Relaxed structures: Fm-3m CaO(100) on P-43m Cu3VS4(100)

5 cells of CaO(100) on 2 of Cu3VS4(100), with [031] along [011]; the film is strained by −0.3% and −0.3% in the plane and +0.4% along its normal. The learned potential PET-MAD placed the film on the substrate, for up to three pairs of terminations. DFT then relaxed up to 6 Å on each side of the interface, with the rest of the substrate held and the rest of the film rigid, and the same atoms of each slab alone.

The interface (40 Ca, 30 Cu, 40 O, 40 S and 10 V atoms), relaxed in r2SCAN+rVV10:
160
Lattice="5.3421 5.3421 0 -5.3421 5.3421 0 0 0 60.48" pbc="T T F"
Cu 2.665 2.666 7.806
S -1.421 3.92 8.941
S 1.411 6.751 8.943
S 1.368 1.368 8.969
S -1.375 9.304 8.969
Cu -0.009 2.705 10.234
Cu -2.638 5.33 10.234
Cu 2.629 5.346 10.236
Cu 0.004 7.966 10.236
V 2.668 8.008 10.182
V -2.674 8.008 10.286
S 1.396 3.938 11.53
S -1.406 6.737 11.532
S 3.941 6.736 11.49
S 1.395 9.279 11.491
Cu -2.669 2.671 12.894
Cu 2.669 2.674 12.93
S 1.397 1.397 14.311
S -1.397 3.945 14.311
S 3.945 3.945 14.311
S 1.397 6.739 14.311
V -2.671 2.671 15.585
Cu 0 2.671 15.585
V 2.671 2.671 15.585
Cu -2.671 5.342 15.585
Cu 2.671 5.342 15.585
Cu 0 8.013 15.585
S -1.397 1.397 16.859
S -3.945 3.945 16.859
S 1.397 3.945 16.859
S -1.397 6.739 16.859
Cu -2.671 2.671 18.256
Cu 2.671 2.671 18.256
S 1.397 1.397 19.653
S -1.397 3.945 19.653
S 3.945 3.945 19.653
S 1.397 6.739 19.653
V -2.671 2.671 20.927
Cu 0 2.671 20.927
V 2.671 2.671 20.927
Cu -2.671 5.342 20.927
Cu 2.671 5.342 20.927
Cu 0 8.013 20.927
S -1.397 1.397 22.201
S -3.945 3.945 22.201
S 1.397 3.945 22.201
S -1.397 6.739 22.201
Cu -2.671 2.671 23.598
Cu 2.671 2.671 23.598
S 1.397 1.397 24.995
S -1.397 3.945 24.995
S 3.945 3.945 24.995
S 1.397 6.739 24.995
V -2.671 2.671 26.269
Cu 0 2.671 26.269
V 2.671 2.671 26.269
Cu -2.671 5.342 26.269
Cu 2.671 5.342 26.269
Cu 0 8.013 26.269
S -1.397 1.397 27.544
S -3.945 3.945 27.544
S 1.397 3.945 27.544
S -1.397 6.739 27.544
Cu -2.67 2.671 28.918
Cu 2.665 2.67 28.952
S -1.378 3.935 30.306
S 1.368 6.754 30.299
S 3.902 3.969 30.353
S -3.931 6.729 30.357
Cu 0 2.672 31.606
Cu 2.568 5.332 31.612
Cu -2.584 5.365 31.599
Cu -0.025 8.017 31.579
V 2.656 8.022 31.553
V 2.661 2.675 31.657
S -3.957 3.985 32.824
S 1.38 3.906 32.922
S 3.904 6.731 32.858
S -1.39 6.782 32.911
Cu 2.602 8.009 34.09
Ca 2.56 2.671 35.831
Ca -3.883 4.873 35.937
Ca 3.656 5.806 35.945
Ca 0.326 6.916 35.941
O 2.557 8.007 35.933
O 0.424 1.613 36.005
Ca -0.553 3.768 35.955
O 1.499 4.844 36.032
O -1.731 5.838 36.029
O -0.649 9.071 36.008
Ca 0.429 1.61 38.322
O 2.556 2.671 38.31
O -0.655 3.733 38.303
O -3.855 4.794 38.306
Ca 1.5 4.805 38.329
Ca -1.731 5.88 38.327
O 3.625 5.889 38.307
O 0.424 6.95 38.303
Ca 2.554 8.012 38.322
Ca -0.658 9.071 38.325
O 0.418 1.603 40.711
Ca 2.554 2.671 40.711
Ca -0.651 3.74 40.711
Ca -3.856 4.808 40.711
O 1.486 4.808 40.711
O -1.719 5.877 40.711
Ca 3.623 5.877 40.711
Ca 0.418 6.945 40.711
O 2.554 8.013 40.711
O -0.651 9.082 40.711
Ca 0.418 1.603 43.117
O 2.554 2.671 43.117
O -0.651 3.74 43.117
O -3.856 4.808 43.117
Ca 1.486 4.808 43.117
Ca -1.719 5.877 43.117
O 3.623 5.877 43.117
O 0.418 6.945 43.117
Ca 2.554 8.013 43.117
Ca -0.651 9.082 43.117
O 0.418 1.603 45.523
Ca 2.554 2.671 45.523
Ca -0.651 3.74 45.523
Ca -3.856 4.808 45.523
O 1.486 4.808 45.523
O -1.719 5.877 45.523
Ca 3.623 5.877 45.523
Ca 0.418 6.945 45.523
O 2.554 8.013 45.523
O -0.651 9.082 45.523
Ca 0.418 1.603 47.93
O 2.554 2.671 47.93
O -0.651 3.74 47.93
O -3.856 4.808 47.93
Ca 1.486 4.808 47.93
Ca -1.719 5.877 47.93
O 3.623 5.877 47.93
O 0.418 6.945 47.93
Ca 2.554 8.013 47.93
Ca -0.651 9.082 47.93
O 0.417 1.603 50.313
Ca 2.555 2.672 50.324
Ca -0.651 3.74 50.324
Ca -3.856 4.809 50.324
O 1.485 4.809 50.313
O -1.72 5.877 50.313
Ca 3.623 5.877 50.324
Ca 0.418 6.946 50.324
O 2.553 8.014 50.313
O -0.652 9.082 50.313
Ca 0.417 1.602 52.695
O 2.554 2.67 52.663
O -0.652 3.738 52.663
O -3.857 4.806 52.663
Ca 1.486 4.807 52.695
Ca -1.72 5.876 52.695
O 3.622 5.875 52.663
O 0.417 6.943 52.663
Ca 2.554 8.013 52.695
Ca -0.651 9.081 52.695

The strained slab of Fm-3m CaO(100) alone (40 Ca and 40 O atoms), relaxed in r2SCAN+rVV10:
80
Lattice="5.3421 5.3421 0 -5.3421 5.3421 0 0 0 30.24" pbc="T T F"
O 0.417 1.621 6.777
Ca 2.554 2.69 6.755
Ca -0.652 3.758 6.755
Ca -3.857 4.827 6.755
O 1.485 4.827 6.777
O -1.72 5.895 6.777
Ca 3.622 5.895 6.755
Ca 0.417 6.964 6.755
O 2.554 8.032 6.777
O -0.652 9.1 6.777
Ca 0.417 1.622 9.12
O 2.554 2.69 9.11
O -0.651 3.759 9.11
O -3.857 4.827 9.11
Ca 1.485 4.827 9.12
Ca -1.72 5.895 9.12
O 3.622 5.895 9.11
O 0.417 6.964 9.11
Ca 2.554 8.032 9.12
Ca -0.652 9.101 9.12
O 0.417 1.622 11.511
Ca 2.554 2.69 11.511
Ca -0.651 3.759 11.511
Ca -3.857 4.827 11.511
O 1.486 4.827 11.511
O -1.72 5.896 11.511
Ca 3.623 5.896 11.511
Ca 0.417 6.964 11.511
O 2.554 8.033 11.511
O -0.651 9.101 11.511
Ca 0.417 1.622 13.917
O 2.554 2.69 13.917
O -0.651 3.759 13.917
O -3.857 4.827 13.917
Ca 1.486 4.827 13.917
Ca -1.72 5.896 13.917
O 3.623 5.896 13.917
O 0.417 6.964 13.917
Ca 2.554 8.033 13.917
Ca -0.651 9.101 13.917
O 0.417 1.622 16.324
Ca 2.554 2.69 16.324
Ca -0.651 3.759 16.324
Ca -3.857 4.827 16.324
O 1.486 4.827 16.324
O -1.72 5.896 16.324
Ca 3.623 5.896 16.324
Ca 0.417 6.964 16.324
O 2.554 8.033 16.324
O -0.651 9.101 16.324
Ca 0.417 1.622 18.73
O 2.554 2.69 18.73
O -0.651 3.759 18.73
O -3.857 4.827 18.73
Ca 1.486 4.827 18.73
Ca -1.72 5.896 18.73
O 3.623 5.896 18.73
O 0.417 6.964 18.73
Ca 2.554 8.033 18.73
Ca -0.651 9.101 18.73
O 0.416 1.622 21.114
Ca 2.554 2.691 21.125
Ca -0.651 3.759 21.125
Ca -3.856 4.828 21.125
O 1.485 4.828 21.114
O -1.721 5.896 21.114
Ca 3.623 5.896 21.125
Ca 0.417 6.965 21.125
O 2.553 8.033 21.114
O -0.652 9.101 21.114
Ca 0.417 1.621 23.496
O 2.553 2.689 23.463
O -0.652 3.757 23.463
O -3.857 4.825 23.463
Ca 1.485 4.827 23.496
Ca -1.72 5.895 23.496
O 3.622 5.894 23.463
O 0.416 6.962 23.463
Ca 2.554 8.032 23.496
Ca -0.651 9.1 23.496
